Relaxed structures from a DFT study of N2O adsorbed on bare Cu(111)

They can include metastable forms and reference structures, such as a clean host or a free molecule. Learned potentials proposed many of the starting structures, and made any amorphous part.

A slab (Cu64N2O), relaxed in r2SCAN+rVV10 with the first 32 atoms held:
67
Lattice="10.07 0 0 -5.035 8.7209 0 0 0 23" pbc="T T F"
Cu 0 1.454 5
Cu 2.518 1.454 5
Cu 5.035 1.454 5
Cu 7.553 1.454 5
Cu -1.259 3.634 5
Cu 1.259 3.634 5
Cu 3.776 3.634 5
Cu 6.294 3.634 5
Cu -2.518 5.814 5
Cu 0 5.814 5
Cu 2.518 5.814 5
Cu 5.035 5.814 5
Cu -3.776 7.994 5
Cu -1.259 7.994 5
Cu 1.259 7.994 5
Cu 3.776 7.994 5
Cu 1.259 0.727 7.056
Cu 3.776 0.727 7.056
Cu 6.294 0.727 7.056
Cu 8.811 0.727 7.056
Cu 0 2.907 7.056
Cu 2.518 2.907 7.056
Cu 5.035 2.907 7.056
Cu 7.553 2.907 7.056
Cu -1.259 5.087 7.056
Cu 1.259 5.087 7.056
Cu 3.776 5.087 7.056
Cu 6.294 5.087 7.056
Cu -2.518 7.267 7.056
Cu 0 7.267 7.056
Cu 2.518 7.267 7.056
Cu 5.035 7.267 7.056
Cu 2.482 0.022 9.096
Cu 4.998 0.021 9.098
Cu 7.515 0.021 9.098
Cu 10.033 0.022 9.097
Cu 1.222 2.201 9.098
Cu 3.74 2.201 9.098
Cu 6.257 2.201 9.097
Cu 8.775 2.201 9.099
Cu -0.036 4.382 9.098
Cu 2.481 4.38 9.096
Cu 4.998 4.381 9.099
Cu 7.516 4.381 9.098
Cu -1.295 6.562 9.098
Cu 1.222 6.562 9.096
Cu 3.741 6.562 9.1
Cu 6.257 6.561 9.098
Cu -0.045 1.481 11.128
Cu 2.471 1.479 11.129
Cu 4.989 1.48 11.128
Cu 7.506 1.482 11.128
Cu -1.304 3.66 11.129
Cu 1.213 3.66 11.129
Cu 3.729 3.659 11.128
Cu 6.249 3.658 11.127
Cu -2.561 5.841 11.128
Cu -0.045 5.841 11.129
Cu 2.47 5.84 11.122
Cu 4.992 5.837 11.131
Cu -3.821 8.022 11.122
Cu -1.305 8.021 11.129
Cu 1.211 8.02 11.128
Cu 3.729 8.024 11.127
O 4.925 5.975 14.158
N 4.312 6.981 14.229
N 3.726 7.943 14.256

A slab (Cu64N2O), relaxed in r2SCAN+rVV10 with the first 32 atoms held:
67
Lattice="10.07 0 0 -5.035 8.7209 0 0 0 23" pbc="T T F"
Cu 0 1.454 5
Cu 2.518 1.454 5
Cu 5.035 1.454 5
Cu 7.553 1.454 5
Cu -1.259 3.634 5
Cu 1.259 3.634 5
Cu 3.776 3.634 5
Cu 6.294 3.634 5
Cu -2.518 5.814 5
Cu 0 5.814 5
Cu 2.518 5.814 5
Cu 5.035 5.814 5
Cu -3.776 7.994 5
Cu -1.259 7.994 5
Cu 1.259 7.994 5
Cu 3.776 7.994 5
Cu 1.259 0.727 7.056
Cu 3.776 0.727 7.056
Cu 6.294 0.727 7.056
Cu 8.811 0.727 7.056
Cu 0 2.907 7.056
Cu 2.518 2.907 7.056
Cu 5.035 2.907 7.056
Cu 7.553 2.907 7.056
Cu -1.259 5.087 7.056
Cu 1.259 5.087 7.056
Cu 3.776 5.087 7.056
Cu 6.294 5.087 7.056
Cu -2.518 7.267 7.056
Cu 0 7.267 7.056
Cu 2.518 7.267 7.056
Cu 5.035 7.267 7.056
Cu 2.483 0.021 9.082
Cu 5.017 0.016 9.112
Cu 7.496 0.008 9.132
Cu 10.028 0.016 9.085
Cu 1.22 2.195 9.082
Cu 3.749 2.201 9.096
Cu 6.264 2.204 9.095
Cu 8.772 2.194 9.081
Cu -0.032 4.372 9.082
Cu 2.488 4.381 9.095
Cu 5.005 4.381 9.097
Cu 7.524 4.404 9.138
Cu -3.782 6.55 9.139
Cu -1.299 6.555 9.075
Cu 1.23 6.573 9.108
Cu 3.752 6.561 9.093
Cu -0.047 1.476 11.121
Cu 2.468 1.493 11.107
Cu 4.998 1.505 11.119
Cu 7.511 1.484 11.121
Cu -1.3 3.61 11.11
Cu 1.227 3.642 11.108
Cu 3.738 3.66 11.131
Cu 6.253 3.663 11.135
Cu -0.027 5.779 11.058
Cu 2.498 5.826 11.116
Cu 4.998 5.836 11.136
Cu -3.858 8.044 11.11
Cu 3.738 8.015 11.123
Cu -1.339 8.066 11.066
Cu -2.569 5.828 11.321
Cu 1.236 8.028 11.289
N -1.138 6.653 12.481
O 0.655 7.693 13.235
N -0.439 7.063 13.434

A slab (Cu64N2O), relaxed in r2SCAN+rVV10 with the first 32 atoms held:
67
Lattice="10.07 0 0 -5.035 8.7209 0 0 0 23" pbc="T T F"
Cu 0 1.454 5
Cu 2.518 1.454 5
Cu 5.035 1.454 5
Cu 7.553 1.454 5
Cu -1.259 3.634 5
Cu 1.259 3.634 5
Cu 3.776 3.634 5
Cu 6.294 3.634 5
Cu -2.518 5.814 5
Cu 0 5.814 5
Cu 2.518 5.814 5
Cu 5.035 5.814 5
Cu -3.776 7.994 5
Cu -1.259 7.994 5
Cu 1.259 7.994 5
Cu 3.776 7.994 5
Cu 1.259 0.727 7.056
Cu 3.776 0.727 7.056
Cu 6.294 0.727 7.056
Cu 8.811 0.727 7.056
Cu 0 2.907 7.056
Cu 2.518 2.907 7.056
Cu 5.035 2.907 7.056
Cu 7.553 2.907 7.056
Cu -1.259 5.087 7.056
Cu 1.259 5.087 7.056
Cu 3.776 5.087 7.056
Cu 6.294 5.087 7.056
Cu -2.518 7.267 7.056
Cu 0 7.267 7.056
Cu 2.518 7.267 7.056
Cu 5.035 7.267 7.056
Cu 2.486 0.029 9.111
Cu 5.01 0.03 9.103
Cu 7.524 0.015 9.089
Cu 10.04 0.017 9.093
Cu 1.246 2.189 9.112
Cu 3.746 2.197 9.11
Cu 6.252 2.205 9.135
Cu 8.783 2.201 9.08
Cu -0.027 4.377 9.079
Cu 2.504 4.373 9.103
Cu 5.009 4.368 9.137
Cu 7.498 4.365 9.114
Cu -1.288 6.562 9.077
Cu 1.225 6.555 9.08
Cu 3.746 6.558 9.088
Cu 6.265 6.557 9.08
Cu -0.05 1.47 11.114
Cu 7.537 1.454 11.101
Cu -1.276 3.652 11.102
Cu 1.184 3.679 11.103
Cu -0.039 5.84 11.117
Cu -2.55 5.86 11.097
Cu 2.469 5.858 11.108
Cu 4.989 5.875 11.098
Cu -3.832 8.011 11.112
Cu -1.299 7.974 11.107
Cu 1.232 8.004 11.112
Cu 3.735 8.018 11.13
Cu 2.426 1.433 11.238
Cu 5.023 1.425 11.194
Cu 3.712 3.723 11.201
Cu 6.294 3.684 11.253
O 3.746 2.221 12.323
N 6.229 3.654 13.247
N 6.226 3.667 14.345

A slab (Cu64N2O), relaxed in r2SCAN+rVV10 with the first 32 atoms held:
67
Lattice="10.07 0 0 -5.035 8.7209 0 0 0 23" pbc="T T F"
Cu 0 1.454 5
Cu 2.518 1.454 5
Cu 5.035 1.454 5
Cu 7.553 1.454 5
Cu -1.259 3.634 5
Cu 1.259 3.634 5
Cu 3.776 3.634 5
Cu 6.294 3.634 5
Cu -2.518 5.814 5
Cu 0 5.814 5
Cu 2.518 5.814 5
Cu 5.035 5.814 5
Cu -3.776 7.994 5
Cu -1.259 7.994 5
Cu 1.259 7.994 5
Cu 3.776 7.994 5
Cu 1.259 0.727 7.056
Cu 3.776 0.727 7.056
Cu 6.294 0.727 7.056
Cu 8.811 0.727 7.056
Cu 0 2.907 7.056
Cu 2.518 2.907 7.056
Cu 5.035 2.907 7.056
Cu 7.553 2.907 7.056
Cu -1.259 5.087 7.056
Cu 1.259 5.087 7.056
Cu 3.776 5.087 7.056
Cu 6.294 5.087 7.056
Cu -2.518 7.267 7.056
Cu 0 7.267 7.056
Cu 2.518 7.267 7.056
Cu 5.035 7.267 7.056
Cu 2.504 0.005 9.113
Cu 5.006 0.025 9.142
Cu 7.508 0.011 9.111
Cu 10.039 0.024 9.077
Cu 1.225 2.198 9.073
Cu 3.765 2.184 9.122
Cu 6.249 2.186 9.123
Cu 8.785 2.196 9.071
Cu -0.034 4.396 9.117
Cu 2.482 4.375 9.081
Cu 5.004 4.378 9.09
Cu 7.529 4.376 9.086
Cu -1.279 6.56 9.109
Cu 1.224 6.56 9.101
Cu 3.746 6.561 9.087
Cu 6.268 6.559 9.091
Cu -0.04 1.478 11.12
Cu 2.442 1.486 11.102
Cu 7.549 1.49 11.099
Cu -1.303 3.637 11.107
Cu 1.223 3.64 11.108
Cu 3.725 3.679 11.108
Cu 6.263 3.681 11.107
Cu -2.592 5.816 11.104
Cu 2.511 5.818 11.095
Cu 4.995 5.843 11.129
Cu -3.843 8.022 11.115
Cu 3.762 8.019 11.108
Cu -0.048 5.759 11.21
Cu -1.379 8.034 11.196
Cu 1.3 8.042 11.182
Cu 4.999 1.526 11.25
O -0.029 7.302 12.275
N 5.019 1.441 13.244
N 5.035 1.441 14.343

A slab (Cu64N2O), relaxed in rev-vdW-DF2 with the first 32 atoms held:
67
Lattice="10.204 0 0 -5.102 8.8369 0 0 0 23.3059" pbc="T T F"
Cu 0 1.473 5.066
Cu 2.551 1.473 5.066
Cu 5.102 1.473 5.066
Cu 7.653 1.473 5.066
Cu -1.276 3.682 5.066
Cu 1.276 3.682 5.066
Cu 3.826 3.682 5.066
Cu 6.378 3.682 5.066
Cu -2.551 5.891 5.066
Cu 0 5.891 5.066
Cu 2.551 5.891 5.066
Cu 5.102 5.891 5.066
Cu -3.826 8.1 5.066
Cu -1.276 8.1 5.066
Cu 1.276 8.1 5.066
Cu 3.826 8.1 5.066
Cu 1.276 0.737 7.15
Cu 3.826 0.737 7.15
Cu 6.378 0.737 7.15
Cu 8.928 0.737 7.15
Cu 0 2.946 7.15
Cu 2.551 2.946 7.15
Cu 5.102 2.946 7.15
Cu 7.653 2.946 7.15
Cu -1.276 5.155 7.15
Cu 1.276 5.155 7.15
Cu 3.826 5.155 7.15
Cu 6.378 5.155 7.15
Cu -2.551 7.364 7.15
Cu 0 7.364 7.15
Cu 2.552 7.364 7.15
Cu 5.102 7.364 7.15
Cu 2.519 0.02 9.215
Cu 5.069 0.019 9.216
Cu 7.619 0.019 9.216
Cu 10.171 0.02 9.215
Cu 1.243 2.229 9.216
Cu 3.793 2.228 9.217
Cu 6.344 2.228 9.216
Cu 8.896 2.228 9.217
Cu -0.033 4.438 9.217
Cu 2.518 4.437 9.216
Cu 5.069 4.437 9.216
Cu 7.62 4.438 9.217
Cu -1.308 6.647 9.217
Cu 1.242 6.647 9.215
Cu 3.794 6.647 9.216
Cu 6.345 6.646 9.215
Cu -0.039 1.496 11.276
Cu 2.511 1.496 11.277
Cu 5.062 1.496 11.276
Cu 7.613 1.497 11.276
Cu -1.314 3.705 11.277
Cu 1.236 3.705 11.277
Cu 3.786 3.705 11.277
Cu 6.338 3.704 11.276
Cu -2.59 5.915 11.277
Cu -0.039 5.915 11.277
Cu 2.512 5.915 11.272
Cu 5.064 5.913 11.274
Cu -3.865 8.124 11.272
Cu -1.315 8.124 11.277
Cu 1.235 8.123 11.276
Cu 3.786 8.126 11.273
O 5.01 6.085 14.572
N 4.415 7.115 14.593
N 3.846 8.098 14.582

A slab (Cu64N2O), relaxed in vdW-DF2 with the first 32 atoms held:
67
Lattice="10.6168 0 0 -5.3084 9.1944 0 0 0 24.2489" pbc="T T F"
Cu 0 1.533 5.271
Cu 2.655 1.533 5.271
Cu 5.308 1.533 5.271
Cu 7.963 1.533 5.271
Cu -1.327 3.831 5.271
Cu 1.327 3.831 5.271
Cu 3.981 3.831 5.271
Cu 6.636 3.831 5.271
Cu -2.655 6.13 5.271
Cu 0 6.13 5.271
Cu 2.655 6.13 5.271
Cu 5.308 6.13 5.271
Cu -3.981 8.428 5.271
Cu -1.327 8.428 5.271
Cu 1.327 8.428 5.271
Cu 3.981 8.428 5.271
Cu 1.327 0.766 7.439
Cu 3.981 0.766 7.439
Cu 6.636 0.766 7.439
Cu 9.289 0.766 7.439
Cu 0 3.065 7.439
Cu 2.655 3.065 7.439
Cu 5.308 3.065 7.439
Cu 7.963 3.065 7.439
Cu -1.327 5.363 7.439
Cu 1.327 5.363 7.439
Cu 3.981 5.363 7.439
Cu 6.636 5.363 7.439
Cu -2.655 7.662 7.439
Cu 0 7.662 7.439
Cu 2.655 7.662 7.439
Cu 5.308 7.662 7.439
Cu 2.632 0.013 9.587
Cu 5.285 0.013 9.588
Cu 7.939 0.014 9.587
Cu 10.594 0.014 9.586
Cu 1.304 2.312 9.588
Cu 3.958 2.311 9.589
Cu 6.612 2.312 9.588
Cu 9.267 2.312 9.589
Cu -0.023 4.61 9.589
Cu 2.631 4.609 9.587
Cu 5.286 4.61 9.589
Cu 7.94 4.61 9.589
Cu -1.35 6.909 9.588
Cu 1.304 6.909 9.587
Cu 3.959 6.908 9.587
Cu 6.613 6.908 9.588
Cu -0.022 1.546 11.742
Cu 2.631 1.545 11.743
Cu 5.285 1.545 11.742
Cu 7.939 1.546 11.742
Cu -1.349 3.844 11.743
Cu 1.305 3.844 11.743
Cu 3.957 3.844 11.742
Cu 6.614 3.843 11.741
Cu -2.676 6.143 11.742
Cu -0.022 6.143 11.743
Cu 2.631 6.143 11.737
Cu 5.286 6.141 11.74
Cu -4.004 8.442 11.737
Cu -1.35 8.441 11.743
Cu 1.304 8.441 11.742
Cu 3.957 8.444 11.733
O 5.138 6.283 15.071
N 4.582 7.344 15.176
N 4.056 8.349 15.245

A slab (Cu64N2O), relaxed in rev-vdW-DF2 with the first 32 atoms held:
67
Lattice="10.204 0 0 -5.102 8.8369 0 0 0 23.3059" pbc="T T F"
Cu 0 1.473 5.066
Cu 2.551 1.473 5.066
Cu 5.102 1.473 5.066
Cu 7.653 1.473 5.066
Cu -1.276 3.682 5.066
Cu 1.276 3.682 5.066
Cu 3.826 3.682 5.066
Cu 6.378 3.682 5.066
Cu -2.551 5.891 5.066
Cu 0 5.891 5.066
Cu 2.551 5.891 5.066
Cu 5.102 5.891 5.066
Cu -3.826 8.1 5.066
Cu -1.276 8.1 5.066
Cu 1.276 8.1 5.066
Cu 3.826 8.1 5.066
Cu 1.276 0.737 7.15
Cu 3.826 0.737 7.15
Cu 6.378 0.737 7.15
Cu 8.928 0.737 7.15
Cu 0 2.946 7.15
Cu 2.551 2.946 7.15
Cu 5.102 2.946 7.15
Cu 7.653 2.946 7.15
Cu -1.276 5.155 7.15
Cu 1.276 5.155 7.15
Cu 3.826 5.155 7.15
Cu 6.378 5.155 7.15
Cu -2.551 7.364 7.15
Cu 0 7.364 7.15
Cu 2.552 7.364 7.15
Cu 5.102 7.364 7.15
Cu 2.541 0.003 9.231
Cu 7.61 0.009 9.23
Cu 10.175 0.023 9.194
Cu 1.244 2.226 9.19
Cu 3.818 2.211 9.241
Cu 6.334 2.213 9.243
Cu 8.905 2.224 9.189
Cu 2.517 4.431 9.198
Cu 5.073 4.434 9.207
Cu 7.632 4.432 9.203
Cu -0.032 4.454 9.237
Cu -1.293 6.646 9.228
Cu 1.242 6.646 9.22
Cu 3.799 6.647 9.204
Cu 6.353 6.644 9.208
Cu 5.075 0.023 9.263
Cu 2.477 1.504 11.247
Cu 7.653 1.507 11.245
Cu -2.625 5.889 11.247
Cu 2.551 5.892 11.238
Cu -0.037 1.496 11.268
Cu -1.317 3.683 11.255
Cu 1.243 3.687 11.256
Cu 3.778 3.726 11.254
Cu 6.35 3.727 11.253
Cu 5.065 5.918 11.277
Cu -3.891 8.126 11.262
Cu -1.399 8.141 11.344
Cu 1.325 8.149 11.329
Cu 3.816 8.123 11.256
Cu 5.069 1.547 11.4
Cu -0.046 5.83 11.36
O -0.026 7.399 12.416
N 5.077 1.46 13.422
N 5.079 1.478 14.528

A slab (Cu64N2O), relaxed in vdW-DF2 with the first 32 atoms held:
67
Lattice="10.6168 0 0 -5.3084 9.1944 0 0 0 24.2489" pbc="T T F"
Cu 0 1.533 5.271
Cu 2.655 1.533 5.271
Cu 5.308 1.533 5.271
Cu 7.963 1.533 5.271
Cu -1.327 3.831 5.271
Cu 1.327 3.831 5.271
Cu 3.981 3.831 5.271
Cu 6.636 3.831 5.271
Cu -2.655 6.13 5.271
Cu 0 6.13 5.271
Cu 2.655 6.13 5.271
Cu 5.308 6.13 5.271
Cu -3.981 8.428 5.271
Cu -1.327 8.428 5.271
Cu 1.327 8.428 5.271
Cu 3.981 8.428 5.271
Cu 1.327 0.766 7.439
Cu 3.981 0.766 7.439
Cu 6.636 0.766 7.439
Cu 9.289 0.766 7.439
Cu 0 3.065 7.439
Cu 2.655 3.065 7.439
Cu 5.308 3.065 7.439
Cu 7.963 3.065 7.439
Cu -1.327 5.363 7.439
Cu 1.327 5.363 7.439
Cu 3.981 5.363 7.439
Cu 6.636 5.363 7.439
Cu -2.655 7.662 7.439
Cu 0 7.662 7.439
Cu 2.655 7.662 7.439
Cu 5.308 7.662 7.439
Cu 5.294 -0.001 9.611
Cu 7.921 0 9.617
Cu 10.599 0.018 9.56
Cu 1.302 2.306 9.561
Cu 3.964 2.304 9.578
Cu 6.622 2.305 9.582
Cu 9.279 2.306 9.56
Cu -0.021 4.635 9.621
Cu 2.631 4.603 9.573
Cu 5.29 4.607 9.582
Cu 7.951 4.604 9.58
Cu -1.333 6.908 9.611
Cu 1.304 6.908 9.603
Cu 3.965 6.912 9.573
Cu 6.621 6.908 9.576
Cu -2.642 9.187 9.623
Cu -0.021 1.544 11.734
Cu 2.607 1.565 11.725
Cu 5.288 1.616 11.702
Cu 7.964 1.567 11.716
Cu -1.358 3.813 11.72
Cu 1.314 3.819 11.722
Cu 3.954 3.843 11.741
Cu 6.613 3.844 11.738
Cu -2.738 6.104 11.699
Cu 2.693 6.106 11.69
Cu 5.285 6.146 11.743
Cu 3.986 8.445 11.72
Cu -4.034 8.45 11.726
Cu 1.414 8.517 11.845
Cu -0.04 6.01 11.864
Cu -1.465 8.503 11.873
O -0.009 7.675 12.831
N 5.354 1.005 15.068
N 5.675 0.226 15.776
